Relaxed point defects in NaAl5BeLi4Mg4Zn5Te20 (P1)

Each is one defect in a periodic cell, named by the atoms that it adds and removes. Nearby atoms may have rearranged, and its site needn't be the most stable one. Unless it was free, the lattice is the bulk crystal's, which may come from another functional.

Mg in place of one Na atom (Al20Be4Li16Mg17Na3Te80Zn20, charge +1), relaxed in r2SCAN:
160
Lattice="-14.1036 -0.0211 -12.1502 -0.0129 -14.1323 -12.1597 -14.1336 -0.0347 12.1882" pbc="T T T"
Te -14.839 -12.176 -19.797
Mg -15.572 -9.913 -18.289
Al -14.174 -14.146 -18.193
Mg -9.945 -12.687 -18.151
Te -17.756 -10.622 -16.682
Te -13.376 -9.212 -16.724
Te -12.164 -13.457 -16.64
Te -7.649 -12.085 -16.551
Zn -18.312 -8.444 -15.273
Zn -12.765 -11.285 -15.215
Zn -8.529 -9.914 -15.188
Li -14.158 -7.093 -15.162
Be -21.175 -14.156 -15.121
Be -7.064 -14.123 -15.143
Li -16.921 -12.722 -15.127
Te -19.163 -13.634 -13.765
Te -5.028 -13.586 -13.806
Te -20.496 -9.111 -13.756
Te -14.819 -11.757 -13.693
Te -10.586 -10.713 -13.688
Te -16.309 -7.848 -13.632
Te -12.041 -6.265 -13.626
Al -23.929 -12.813 -12.187
Al -9.774 -12.763 -12.157
Mg -19.753 -11.381 -12.198
Mg -5.621 -11.329 -12.231
Na -14.119 -14.153 -12.146
Al -15.531 -9.846 -12.118
Mg -11.308 -8.479 -12.063
Al -7.105 -7.073 -12.148
Mg -16.997 -5.657 -12.083
Al -12.71 -4.25 -12.083
Te -25.968 -13.451 -10.637
Te -11.744 -13.359 -10.607
Te -21.979 -12.063 -10.633
Te -7.785 -12.01 -10.646
Te -17.541 -10.707 -10.623
Te -3.416 -10.686 -10.618
Te -9.051 -7.818 -10.559
Te -19.217 -6.411 -10.571
Te -10.682 -3.525 -10.595
Te -16.335 -0.777 -10.597
Te -13.587 -9.025 -10.499
Te -23.161 -7.846 -10.538
Te -14.702 -5.036 -10.457
Zn -11.268 -1.388 -9.156
Zn -17.034 -12.819 -9.062
Li -26.835 -11.319 -9.102
Li -12.714 -11.285 -9.142
Zn -22.549 -9.99 -9.071
Zn -8.427 -9.965 -9.087
Li -18.343 -8.578 -9.089
Li -4.218 -8.533 -9.089
Zn -19.805 -4.241 -9.143
Zn -15.541 -2.872 -9.083
Zn -2.884 -12.767 -9.048
Be -14.106 -7.087 -9.036
Li -9.855 -5.654 -9.048
Te -14.871 -12.189 -7.66
Te -16.112 -7.653 -7.723
Te -1.984 -7.61 -7.72
Te -12.093 -6.569 -7.678
Te -13.43 -2.025 -7.656
Te -4.963 -13.416 -7.558
Te -24.7 -10.549 -7.589
Te -10.584 -10.525 -7.604
Te -20.448 -9.477 -7.627
Te -6.324 -9.448 -7.641
Te -21.856 -4.698 -7.609
Te -7.752 -4.673 -7.627
Te -17.62 -3.663 -7.616
Te -9.258 -0.744 -7.568
Te -19.112 -13.425 -7.538
Al -5.654 -11.353 -6.061
Mg -15.593 -9.94 -6.148
Al -25.509 -8.566 -6.065
Al -11.392 -8.568 -6.062
Na -21.167 -7.1 -6.058
Na -7.055 -7.074 -6.073
Al -16.811 -5.719 -6.069
Al -2.696 -5.672 -6.069
Mg -12.648 -4.305 -6.115
Al -8.467 -2.757 -6.059
Mg -9.941 -12.712 -6.011
Al -19.791 -11.381 -6.035
Al -22.568 -2.782 -6.033
Mg -18.342 -1.464 -5.952
Te -0.693 -4.905 -4.558
Te -12.173 -13.499 -4.507
Te -17.772 -10.624 -4.52
Te -13.411 -9.268 -4.534
Te -9.422 -7.883 -4.457
Te -18.786 -6.308 -4.515
Te -4.672 -6.278 -4.529
Te -14.833 -4.968 -4.549
Te -24.576 -3.65 -4.534
Te -10.453 -3.619 -4.543
Te -7.655 -12.105 -4.395
Te -23.538 -7.9 -4.448
Te -20.636 -1.979 -4.399
Te -6.529 -1.938 -4.435
Te -16.098 -0.775 -4.449
Zn -12.756 -11.355 -3.071
Zn -18.332 -8.452 -3.106
Li -5.657 -4.2 -3.077
Zn -1.381 -2.849 -3.05
Li -16.936 -12.726 -2.98
Zn -8.523 -9.931 -3.032
Li -14.171 -7.124 -2.994
Zn -24.073 -5.758 -2.966
Zn -9.958 -5.735 -2.976
Li -19.764 -4.238 -3.045
Zn -15.47 -2.924 -2.984
Li -25.395 -1.533 -3.005
Li -11.269 -1.494 -3.009
Te -20.512 -9.103 -1.594
Te -21.919 -5.139 -1.556
Te -7.797 -5.104 -1.572
Te -3.498 -3.437 -1.554
Te -23.174 -0.619 -1.642
Te -9.037 -0.567 -1.643
Te -10.61 -10.736 -1.537
Te -16.303 -7.934 -1.46
Te -12.038 -6.346 -1.459
Te -17.627 -3.487 -1.514
Te -13.371 -2.39 -1.548
Te -27.547 -2.304 -1.464
Te -14.79 -11.899 -1.448
Mg -8.489 -2.84 -0.058
Al -4.275 -1.441 -0.059
Al -7.119 -7.081 0.011
Al -12.709 -4.291 0.04
Mg -22.62 -2.888 -0.043
Al -18.431 -1.5 0.003
Mg -28.202 -0.056 0.045
Al -15.532 -9.894 0.102
Mg -11.308 -8.504 0.117
Mg -16.991 -5.688 0.08
Te -10.686 -3.542 1.548
Te -20.439 -2.175 1.53
Te -6.252 -2.123 1.501
Te -19.225 -6.42 1.595
Te -16.467 -0.826 1.621
Te -13.591 -9.051 1.692
Te -14.71 -5.053 1.696
Zn -19.829 -4.254 3.031
Zn -11.249 -1.367 2.951
Be -14.128 -7.077 3.128
Li -9.857 -5.642 3.104
Zn -15.592 -2.879 3.059
Li -21.232 -0.059 3.083
Li -7.095 -0.028 3.064
Te -12.1 -6.556 4.462
Te -13.439 -2.029 4.458
Te -17.647 -3.684 4.566
Te -9.249 -0.775 4.598
Mg -12.661 -4.285 6.013
Al -14.172 -0.033 6.077
Mg -18.379 -1.464 6.187
Te -16.12 -0.755 7.68

Zn in place of one Na atom (Al20Be4Li16Mg16Na3Te80Zn21, charge +1), relaxed in r2SCAN:
160
Lattice="-14.1036 -0.0211 -12.1502 -0.0129 -14.1323 -12.1597 -14.1336 -0.0347 12.1882" pbc="T T T"
Te -14.837 -12.173 -19.779
Mg -15.575 -9.911 -18.277
Al -14.177 -14.146 -18.179
Mg -9.952 -12.687 -18.14
Te -17.761 -10.626 -16.676
Te -13.383 -9.201 -16.707
Te -12.168 -13.453 -16.625
Te -7.655 -12.082 -16.542
Zn -18.323 -8.451 -15.262
Zn -12.771 -11.277 -15.202
Zn -8.533 -9.908 -15.18
Be -21.181 -14.156 -15.114
Be -7.066 -14.123 -15.138
Li -16.932 -12.724 -15.113
Li -14.165 -7.079 -15.148
Te -19.174 -13.639 -13.75
Te -5.025 -13.581 -13.81
Te -14.826 -11.76 -13.683
Te -10.591 -10.7 -13.678
Te -20.508 -9.123 -13.742
Te -16.317 -7.853 -13.626
Te -12.055 -6.218 -13.62
Al -23.985 -12.832 -12.187
Al -9.779 -12.757 -12.153
Mg -19.796 -11.4 -12.172
Mg -5.621 -11.331 -12.229
Na -14.124 -14.157 -12.141
Al -15.548 -9.851 -12.11
Mg -11.322 -8.453 -12.066
Al -7.109 -7.074 -12.144
Mg -16.996 -5.655 -12.079
Al -12.721 -4.203 -12.071
Te -26.067 -13.482 -10.67
Te -11.748 -13.357 -10.606
Te -22.037 -12.083 -10.617
Te -7.788 -12.009 -10.643
Te -17.565 -10.714 -10.62
Te -3.417 -10.695 -10.608
Te -9.058 -7.815 -10.557
Te -19.217 -6.412 -10.567
Te -10.684 -3.517 -10.582
Te -16.244 -0.744 -10.648
Te -13.595 -9.02 -10.502
Te -23.168 -7.846 -10.53
Te -14.702 -5.027 -10.454
Zn -11.294 -1.378 -9.158
Zn -17.045 -12.82 -9.058
Zn -2.856 -12.782 -9.059
Li -26.845 -11.333 -9.107
Li -12.719 -11.281 -9.145
Zn -22.568 -9.992 -9.06
Zn -8.431 -9.963 -9.084
Li -18.351 -8.581 -9.082
Li -4.215 -8.537 -9.08
Zn -19.792 -4.232 -9.144
Zn -15.53 -2.848 -9.101
Be -14.11 -7.085 -9.034
Li -9.864 -5.655 -9.039
Te -14.876 -12.187 -7.666
Te -16.116 -7.649 -7.722
Te -1.982 -7.605 -7.707
Te -12.101 -6.58 -7.664
Te -4.947 -13.423 -7.57
Te -24.717 -10.552 -7.581
Te -10.59 -10.524 -7.601
Te -20.459 -9.484 -7.623
Te -6.325 -9.454 -7.637
Te -21.846 -4.691 -7.609
Te -7.754 -4.674 -7.623
Te -17.606 -3.652 -7.624
Te -13.435 -2.028 -7.639
Te -9.276 -0.74 -7.569
Te -19.124 -13.427 -7.536
Al -5.647 -11.363 -6.065
Mg -15.597 -9.939 -6.148
Al -25.52 -8.564 -6.057
Na -21.17 -7.1 -6.055
Na -7.057 -7.078 -6.066
Al -16.81 -5.712 -6.07
Al -2.69 -5.666 -6.052
Mg -12.652 -4.311 -6.106
Al -8.477 -2.756 -6.059
Mg -9.94 -12.713 -6.013
Al -19.797 -11.385 -6.028
Al -11.403 -8.58 -6.045
Al -22.566 -2.778 -6.032
Mg -18.342 -1.465 -5.951
Te -12.174 -13.505 -4.516
Te -17.772 -10.63 -4.517
Te -13.422 -9.29 -4.513
Te -18.782 -6.31 -4.513
Te -4.671 -6.281 -4.52
Te -14.835 -4.974 -4.539
Te -0.687 -4.885 -4.54
Te -24.578 -3.644 -4.532
Te -10.456 -3.622 -4.535
Te -7.654 -12.11 -4.396
Te -23.545 -7.895 -4.443
Te -9.428 -7.888 -4.449
Te -20.637 -1.978 -4.394
Te -6.536 -1.938 -4.433
Te -16.104 -0.777 -4.437
Zn -18.326 -8.457 -3.103
Li -5.656 -4.198 -3.072
Li -16.927 -12.73 -2.973
Zn -12.776 -11.388 -3.049
Zn -8.528 -9.938 -3.029
Li -14.173 -7.134 -2.987
Zn -24.076 -5.751 -2.962
Zn -9.958 -5.736 -2.966
Li -19.763 -4.239 -3.044
Zn -15.473 -2.928 -2.978
Zn -1.369 -2.819 -3.032
Li -25.406 -1.527 -2.999
Li -11.271 -1.494 -3
Te -20.512 -9.102 -1.591
Te -21.919 -5.138 -1.553
Te -7.795 -5.104 -1.564
Te -3.49 -3.433 -1.555
Te -23.185 -0.623 -1.639
Te -9.037 -0.564 -1.635
Te -10.624 -10.743 -1.536
Te -16.288 -7.981 -1.452
Te -12.042 -6.349 -1.453
Te -17.628 -3.499 -1.505
Te -13.373 -2.394 -1.54
Te -14.771 -12.003 -1.394
Te -27.567 -2.213 -1.417
Al -4.232 -1.423 -0.065
Al -7.122 -7.084 0.019
Al -12.705 -4.293 0.047
Mg -22.623 -2.888 -0.039
Mg -8.468 -2.832 -0.048
Al -18.433 -1.509 0.009
Zn -28.188 -0.066 0.046
Al -15.519 -9.946 0.115
Mg -11.313 -8.508 0.121
Mg -16.984 -5.714 0.077
Te -10.677 -3.54 1.55
Te -20.442 -2.18 1.537
Te -6.211 -2.108 1.498
Te -19.224 -6.428 1.597
Te -16.471 -0.83 1.626
Te -13.592 -9.061 1.698
Te -14.71 -5.059 1.697
Zn -19.827 -4.26 3.034
Zn -11.247 -1.365 2.95
Be -14.13 -7.081 3.132
Li -9.856 -5.637 3.113
Zn -15.594 -2.883 3.061
Li -21.246 -0.069 3.092
Li -7.086 -0.029 3.061
Te -12.102 -6.555 4.465
Te -13.44 -2.029 4.455
Te -17.647 -3.687 4.573
Te -9.244 -0.773 4.594
Mg -12.663 -4.282 6.014
Al -14.175 -0.031 6.07
Mg -18.385 -1.466 6.187
Te -16.125 -0.75 7.672

Li in place of one Zn atom (Al20Be4Li17Mg16Na4Te80Zn19, charge -1), relaxed in r2SCAN:
160
Lattice="-14.1036 -0.0211 -12.1502 -0.0129 -14.1323 -12.1597 -14.1336 -0.0347 12.1882" pbc="T T T"
Te -14.862 -12.187 -19.823
Mg -15.571 -9.949 -18.314
Mg -9.942 -12.697 -18.175
Te -17.763 -10.612 -16.685
Te -13.381 -9.218 -16.735
Te -12.152 -13.441 -16.647
Te -7.655 -12.083 -16.568
Zn -18.306 -8.441 -15.269
Li -16.918 -12.728 -15.154
Zn -12.762 -11.292 -15.226
Zn -8.524 -9.917 -15.192
Li -14.159 -7.102 -15.164
Be -21.183 -14.155 -15.117
Be -7.068 -14.116 -15.147
Te -19.158 -13.626 -13.773
Te -5.063 -13.578 -13.815
Te -20.494 -9.097 -13.759
Te -14.823 -11.759 -13.708
Te -10.577 -10.731 -13.69
Te -16.315 -7.842 -13.624
Te -11.998 -6.357 -13.644
Na -14.12 -14.151 -12.152
Al -9.759 -12.775 -12.16
Mg -19.718 -11.359 -12.21
Mg -5.596 -11.329 -12.233
Al -7.111 -7.069 -12.157
Al -23.895 -12.804 -12.128
Al -15.514 -9.843 -12.126
Mg -11.295 -8.516 -12.054
Al -12.717 -4.336 -12.114
Na -14.122 -0.036 -12.106
Mg -16.95 -5.624 -12.049
Te -25.853 -13.407 -10.574
Te -11.737 -13.373 -10.613
Te -21.898 -12.034 -10.632
Te -7.776 -12.011 -10.648
Te -17.519 -10.704 -10.621
Te -3.421 -10.611 -10.638
Te -9.044 -7.815 -10.553
Te -19.213 -6.391 -10.566
Te -10.695 -3.533 -10.612
Te -16.519 -0.764 -10.561
Te -13.564 -9.092 -10.491
Te -23.161 -7.847 -10.54
Te -14.657 -5.106 -10.478
Zn -17.019 -12.813 -9.055
Zn -2.924 -12.77 -9.123
Li -26.842 -11.327 -9.122
Li -12.699 -11.316 -9.125
Zn -22.536 -9.99 -9.069
Zn -8.418 -9.964 -9.091
Li -18.329 -8.56 -9.098
Li -4.232 -8.518 -9.096
Be -14.1 -7.1 -9.094
Li -9.858 -5.63 -9.063
Zn -19.817 -4.228 -9.087
Li -15.55 -2.858 -9.131
Zn -11.235 -1.365 -9.144
Te -16.103 -7.648 -7.728
Te -1.992 -7.626 -7.733
Te -12.092 -6.55 -7.702
Te -13.372 -1.991 -7.669
Te -14.864 -12.188 -7.641
Te -24.701 -10.542 -7.599
Te -10.572 -10.517 -7.604
Te -20.431 -9.469 -7.628
Te -6.325 -9.44 -7.636
Te -21.916 -4.709 -7.61
Te -7.746 -4.678 -7.62
Te -17.664 -3.683 -7.606
Te -9.187 -0.751 -7.556
Te -19.088 -13.424 -7.521
Te -4.978 -13.391 -7.539
Mg -12.661 -4.249 -6.159
Al -5.669 -11.354 -6.053
Mg -15.592 -9.914 -6.147
Al -25.506 -8.571 -6.068
Al -11.386 -8.531 -6.09
Na -21.162 -7.092 -6.066
Na -7.057 -7.075 -6.07
Al -16.864 -5.692 -6.097
Al -2.699 -5.692 -6.08
Al -14.12 -0.033 -6.08
Al -14.19 -14.161 -6.049
Mg -9.954 -12.703 -5.994
Al -19.782 -11.369 -6.032
Al -22.578 -2.792 -6.024
Al -8.447 -2.758 -6.042
Mg -18.337 -1.493 -5.992
Te -13.39 -9.231 -4.566
Te -14.847 -4.964 -4.587
Te -0.718 -4.922 -4.571
Te -12.18 -13.471 -4.486
Te -17.768 -10.623 -4.514
Te -23.525 -7.908 -4.464
Te -9.417 -7.882 -4.46
Te -18.8 -6.324 -4.5
Te -4.678 -6.279 -4.532
Te -24.58 -3.644 -4.518
Te -10.448 -3.632 -4.547
Te -16.088 -0.76 -4.486
Te -7.667 -12.094 -4.38
Te -20.639 -1.966 -4.406
Te -6.512 -1.95 -4.413
Zn -12.784 -11.301 -3.054
Zn -18.325 -8.446 -3.1
Li -19.766 -4.23 -3.055
Li -16.929 -12.724 -2.958
Zn -8.537 -9.927 -3.013
Li -14.169 -7.095 -3.021
Zn -24.073 -5.77 -2.972
Zn -9.952 -5.737 -2.982
Li -5.633 -4.203 -3.048
Zn -15.47 -2.913 -3.038
Zn -1.358 -2.886 -2.981
Li -25.406 -1.525 -2.979
Li -11.276 -1.497 -3.027
Te -9.048 -0.575 -1.656
Te -20.515 -9.104 -1.591
Te -21.918 -5.132 -1.56
Te -7.798 -5.112 -1.575
Te -13.383 -2.394 -1.559
Te -23.164 -0.599 -1.626
Te -14.822 -11.771 -1.508
Te -10.598 -10.74 -1.521
Te -16.311 -7.845 -1.471
Te -12.035 -6.348 -1.46
Te -17.625 -3.456 -1.53
Te -3.519 -3.42 -1.515
Te -27.49 -2.436 -1.507
Mg -8.514 -2.853 -0.062
Al -15.539 -9.84 0.047
Al -7.103 -7.072 0.026
Al -12.723 -4.293 0.031
Mg -22.659 -2.885 -0.038
Al -18.437 -1.49 -0.001
Al -4.324 -1.407 -0.005
Mg -11.308 -8.518 0.114
Mg -17.01 -5.648 0.076
Te -20.446 -2.173 1.52
Te -6.337 -2.151 1.505
Te -19.234 -6.406 1.592
Te -10.713 -3.545 1.55
Te -16.468 -0.826 1.623
Te -13.597 -9.031 1.675
Te -14.72 -5.046 1.698
Zn -19.835 -4.245 3.032
Zn -11.254 -1.37 2.97
Be -14.131 -7.082 3.122
Li -9.886 -5.651 3.095
Zn -15.59 -2.876 3.07
Li -21.199 -0.047 3.083
Li -7.094 -0.033 3.075
Te -12.112 -6.553 4.47
Te -13.444 -2.028 4.48
Te -17.649 -3.685 4.568
Te -9.258 -0.77 4.615
Mg -12.669 -4.289 6.039
Mg -18.358 -1.465 6.214
Te -16.108 -0.779 7.714

Li in place of one Be atom (Al20Be3Li17Mg16Na4Te80Zn20, charge -1), relaxed in r2SCAN:
160
Lattice="-14.1036 -0.0211 -12.1502 -0.0129 -14.1323 -12.1597 -14.1336 -0.0347 12.1882" pbc="T T T"
Te -14.858 -12.188 -19.823
Mg -15.569 -9.937 -18.308
Mg -9.94 -12.707 -18.19
Te -12.159 -13.482 -16.689
Te -17.765 -10.615 -16.7
Te -13.376 -9.229 -16.735
Te -7.656 -12.098 -16.57
Zn -18.28 -8.443 -15.263
Li -16.951 -12.755 -15.2
Zn -12.767 -11.325 -15.247
Zn -8.526 -9.928 -15.203
Li -14.156 -7.104 -15.172
Be -21.173 -14.157 -15.124
Be -7.06 -14.123 -15.144
Te -19.155 -13.628 -13.78
Te -5.046 -13.588 -13.794
Te -14.854 -11.844 -13.796
Te -10.578 -10.751 -13.727
Te -20.464 -9.106 -13.743
Te -16.285 -7.882 -13.629
Te -12.044 -6.306 -13.626
Al -9.764 -12.771 -12.167
Mg -19.695 -11.368 -12.199
Mg -5.609 -11.329 -12.227
Al -15.459 -9.928 -12.173
Al -7.125 -7.078 -12.152
Al -12.752 -4.214 -12.174
Na -14.109 -14.155 -12.139
Al -23.886 -12.81 -12.136
Mg -11.324 -8.53 -12.097
Mg -16.975 -5.63 -12.129
Te -25.854 -13.393 -10.576
Te -11.725 -13.386 -10.609
Te -21.895 -12.044 -10.637
Te -7.784 -12.009 -10.649
Te -17.494 -10.712 -10.643
Te -3.41 -10.651 -10.642
Te -13.526 -9.214 -10.608
Te -9.069 -7.826 -10.577
Te -19.193 -6.407 -10.584
Te -14.75 -4.897 -10.578
Te -10.716 -3.531 -10.631
Te -16.475 -0.773 -10.563
Te -23.157 -7.853 -10.543
Zn -15.591 -2.84 -9.151
Zn -11.258 -1.379 -9.199
Zn -17.014 -12.792 -9.055
Zn -2.926 -12.769 -9.077
Li -26.843 -11.318 -9.125
Li -12.695 -11.321 -9.139
Zn -22.553 -10.006 -9.077
Zn -8.445 -9.96 -9.093
Li -18.369 -8.598 -9.091
Li -4.227 -8.533 -9.107
Li -9.799 -5.62 -9.072
Zn -19.79 -4.247 -9.138
Li -14.08 -7.08 -9.04
Te -6.331 -9.443 -7.655
Te -1.987 -7.627 -7.741
Te -13.434 -2.047 -7.694
Te -14.871 -12.159 -7.632
Te -24.714 -10.545 -7.597
Te -10.572 -10.502 -7.593
Te -20.467 -9.481 -7.621
Te -16.276 -7.712 -7.626
Te -11.876 -6.504 -7.588
Te -21.862 -4.708 -7.619
Te -7.716 -4.663 -7.619
Te -17.627 -3.696 -7.611
Te -9.239 -0.775 -7.573
Te -19.101 -13.418 -7.542
Te -4.991 -13.397 -7.547
Al -14.187 -14.137 -6.067
Al -5.677 -11.343 -6.059
Mg -15.615 -9.903 -6.092
Al -25.504 -8.568 -6.065
Na -21.162 -7.1 -6.056
Na -7.045 -7.071 -6.082
Al -2.695 -5.692 -6.087
Mg -12.627 -4.313 -6.107
Al -14.156 -0.046 -6.088
Mg -9.949 -12.688 -6.01
Al -19.786 -11.377 -6.031
Al -11.307 -8.499 -6.047
Al -16.893 -5.774 -6.043
Al -22.563 -2.794 -6.04
Al -8.456 -2.759 -6.043
Mg -18.344 -1.485 -5.996
Te -13.358 -9.21 -4.57
Te -14.863 -4.979 -4.579
Te -0.71 -4.925 -4.582
Te -12.177 -13.449 -4.504
Te -17.801 -10.642 -4.474
Te -4.666 -6.287 -4.533
Te -24.565 -3.653 -4.544
Te -10.436 -3.595 -4.506
Te -16.099 -0.794 -4.494
Te -7.659 -12.101 -4.381
Te -23.537 -7.898 -4.449
Te -9.345 -7.902 -4.401
Te -18.856 -6.267 -4.434
Te -20.631 -1.972 -4.413
Te -6.51 -1.935 -4.435
Zn -12.772 -11.276 -3.071
Zn -18.351 -8.44 -3.103
Li -5.659 -4.203 -3.089
Li -25.359 -1.497 -3.051
Li -16.93 -12.735 -2.954
Zn -8.505 -9.943 -2.976
Li -14.171 -7.107 -3.012
Zn -24.106 -5.762 -2.954
Zn -9.94 -5.738 -2.979
Li -19.796 -4.199 -3
Zn -15.476 -2.943 -3.026
Zn -1.352 -2.862 -3.035
Li -11.278 -1.482 -3.002
Te -9.037 -0.578 -1.65
Te -20.526 -9.11 -1.591
Te -7.788 -5.108 -1.567
Te -3.53 -3.413 -1.584
Te -27.462 -2.351 -1.617
Te -13.388 -2.399 -1.558
Te -23.156 -0.604 -1.637
Te -14.822 -11.757 -1.53
Te -10.591 -10.751 -1.513
Te -16.328 -7.848 -1.47
Te -12.03 -6.353 -1.465
Te -21.944 -5.136 -1.548
Te -17.629 -3.455 -1.516
Mg -8.514 -2.856 -0.062
Na -14.123 -14.154 0.022
Al -15.538 -9.839 0.039
Al -7.099 -7.079 0.022
Al -12.718 -4.303 0.027
Mg -22.659 -2.881 -0.038
Al -18.428 -1.479 0.003
Al -4.323 -1.454 -0.03
Mg -11.302 -8.521 0.107
Mg -17.015 -5.651 0.082
Te -20.442 -2.17 1.514
Te -6.32 -2.149 1.506
Te -19.24 -6.41 1.593
Te -10.704 -3.56 1.55
Te -16.465 -0.817 1.63
Te -13.597 -9.031 1.667
Te -14.716 -5.047 1.695
Zn -19.815 -4.234 3.028
Zn -11.246 -1.381 2.961
Be -14.125 -7.08 3.117
Li -9.86 -5.655 3.101
Zn -15.58 -2.868 3.065
Li -21.222 -0.058 3.084
Li -7.106 -0.03 3.063
Te -12.106 -6.551 4.467
Te -13.438 -2.016 4.473
Te -17.633 -3.683 4.561
Te -9.252 -0.773 4.61
Mg -12.667 -4.278 6.025
Mg -18.361 -1.454 6.187
Te -16.116 -0.76 7.681

Li in place of one Mg atom (Al20Be4Li17Mg15Na4Te80Zn20, charge -1), relaxed in r2SCAN:
160
Lattice="-14.1036 -0.0211 -12.1502 -0.0129 -14.1323 -12.1597 -14.1336 -0.0347 12.1882" pbc="T T T"
Te -14.842 -12.177 -19.822
Mg -15.573 -9.924 -18.313
Al -14.171 -14.147 -18.228
Mg -9.94 -12.677 -18.181
Te -12.16 -13.459 -16.664
Te -17.758 -10.61 -16.685
Te -13.377 -9.218 -16.737
Te -7.646 -12.089 -16.556
Zn -18.335 -8.444 -15.259
Zn -12.765 -11.293 -15.233
Zn -8.519 -9.917 -15.189
Li -14.159 -7.1 -15.171
Be -21.179 -14.157 -15.122
Be -7.056 -14.124 -15.135
Li -16.918 -12.716 -15.138
Te -19.158 -13.623 -13.772
Te -5.033 -13.599 -13.79
Te -20.504 -9.095 -13.757
Te -14.814 -11.756 -13.694
Te -10.581 -10.731 -13.693
Te -16.311 -7.844 -13.632
Te -12.021 -6.337 -13.625
Al -23.891 -12.774 -12.172
Al -9.766 -12.775 -12.156
Mg -19.74 -11.352 -12.21
Mg -5.595 -11.334 -12.225
Al -7.101 -7.072 -12.151
Na -14.12 -14.152 -12.142
Al -15.523 -9.838 -12.12
Mg -11.293 -8.51 -12.054
Mg -16.996 -5.643 -12.078
Al -12.705 -4.284 -12.129
Te -25.85 -13.375 -10.587
Te -11.74 -13.358 -10.603
Te -21.908 -12.036 -10.633
Te -7.781 -12.006 -10.648
Te -17.524 -10.702 -10.623
Te -3.411 -10.675 -10.637
Te -23.197 -7.846 -10.574
Te -9.043 -7.818 -10.554
Te -19.205 -6.405 -10.569
Te -10.693 -3.531 -10.611
Te -13.583 -9.026 -10.492
Te -14.7 -5.038 -10.464
Te -16.445 -0.813 -10.545
Zn -11.241 -1.338 -9.21
Li -21.241 -14.175 -9.077
Zn -17.027 -12.815 -9.054
Zn -2.903 -12.776 -9.073
Li -26.83 -11.264 -9.145
Li -12.712 -11.286 -9.131
Zn -8.423 -9.964 -9.078
Zn -22.534 -9.929 -9.122
Li -18.338 -8.571 -9.087
Li -4.221 -8.548 -9.105
Li -9.853 -5.635 -9.062
Zn -19.816 -4.25 -9.14
Zn -15.572 -2.863 -9.095
Be -14.108 -7.073 -9.039
Te -16.106 -7.656 -7.713
Te -2.001 -7.619 -7.729
Te -12.088 -6.547 -7.694
Te -13.422 -2.018 -7.689
Te -14.868 -12.19 -7.646
Te -24.681 -10.529 -7.601
Te -10.58 -10.512 -7.601
Te -20.437 -9.472 -7.624
Te -6.323 -9.44 -7.632
Te -21.873 -4.704 -7.609
Te -7.748 -4.674 -7.623
Te -17.632 -3.679 -7.602
Te -9.239 -0.76 -7.557
Te -19.102 -13.425 -7.526
Te -4.979 -13.397 -7.547
Al -14.179 -14.162 -6.054
Mg -15.575 -9.935 -6.121
Al -25.502 -8.564 -6.079
Al -11.381 -8.537 -6.062
Na -21.168 -7.1 -6.065
Na -7.067 -7.072 -6.061
Al -16.814 -5.717 -6.061
Al -2.712 -5.693 -6.08
Mg -12.646 -4.279 -6.128
Mg -9.957 -12.702 -5.989
Al -19.781 -11.366 -6.034
Al -5.671 -11.351 -6.045
Al -22.57 -2.787 -6.035
Al -8.462 -2.759 -6.043
Mg -18.343 -1.457 -5.967
Te -14.827 -4.962 -4.554
Te -0.719 -4.925 -4.577
Te -12.183 -13.468 -4.488
Te -17.772 -10.619 -4.509
Te -13.386 -9.237 -4.55
Te -18.794 -6.308 -4.516
Te -4.683 -6.277 -4.522
Te -24.573 -3.65 -4.532
Te -10.45 -3.629 -4.541
Te -16.094 -0.766 -4.468
Te -7.661 -12.098 -4.386
Te -23.532 -7.903 -4.447
Te -9.419 -7.87 -4.449
Te -20.631 -1.978 -4.408
Te -6.516 -1.945 -4.423
Zn -18.309 -8.438 -3.091
Li -5.661 -4.206 -3.053
Li -16.917 -12.715 -2.955
Zn -12.732 -11.297 -3.009
Zn -8.574 -9.938 -2.992
Li -14.136 -7.101 -2.965
Zn -24.076 -5.764 -2.967
Li -19.762 -4.233 -3.045
Zn -15.457 -2.91 -2.997
Zn -1.356 -2.881 -3.017
Li -25.39 -1.52 -3.001
Li -11.272 -1.497 -3.022
Zn -10.015 -5.749 -2.923
Te -20.508 -9.106 -1.591
Te -21.919 -5.136 -1.555
Te -7.802 -5.12 -1.574
Te -23.156 -0.613 -1.631
Te -9.039 -0.577 -1.646
Te -14.831 -11.74 -1.519
Te -10.597 -10.716 -1.499
Te -16.319 -7.854 -1.451
Te -17.627 -3.459 -1.52
Te -3.513 -3.431 -1.537
Te -27.495 -2.412 -1.527
Te -13.373 -2.375 -1.547
Te -12.029 -6.397 -1.401
Mg -8.524 -2.876 -0.066
Na -14.12 -14.133 0.02
Al -12.707 -4.326 -0.005
Mg -22.64 -2.878 -0.045
Al -18.436 -1.483 0.001
Al -4.316 -1.457 -0.008
Al -15.503 -9.829 0.095
Li -11.32 -8.543 0.136
Al -7.148 -7.086 0.051
Mg -16.991 -5.65 0.089
Te -10.714 -3.544 1.548
Te -20.443 -2.171 1.527
Te -6.327 -2.147 1.508
Te -19.227 -6.412 1.598
Te -16.47 -0.824 1.627
Te -13.592 -9.004 1.672
Te -14.712 -5.041 1.695
Zn -19.83 -4.246 3.033
Zn -11.256 -1.378 2.956
Be -14.14 -7.103 3.106
Li -9.855 -5.673 3.071
Zn -15.586 -2.888 3.057
Li -7.105 -0.027 3.073
Te -12.11 -6.554 4.463
Te -13.445 -2.027 4.475
Te -17.65 -3.681 4.568
Te -9.262 -0.767 4.61
Mg -12.668 -4.297 6.023
Mg -18.361 -1.463 6.204
Te -16.112 -0.769 7.704
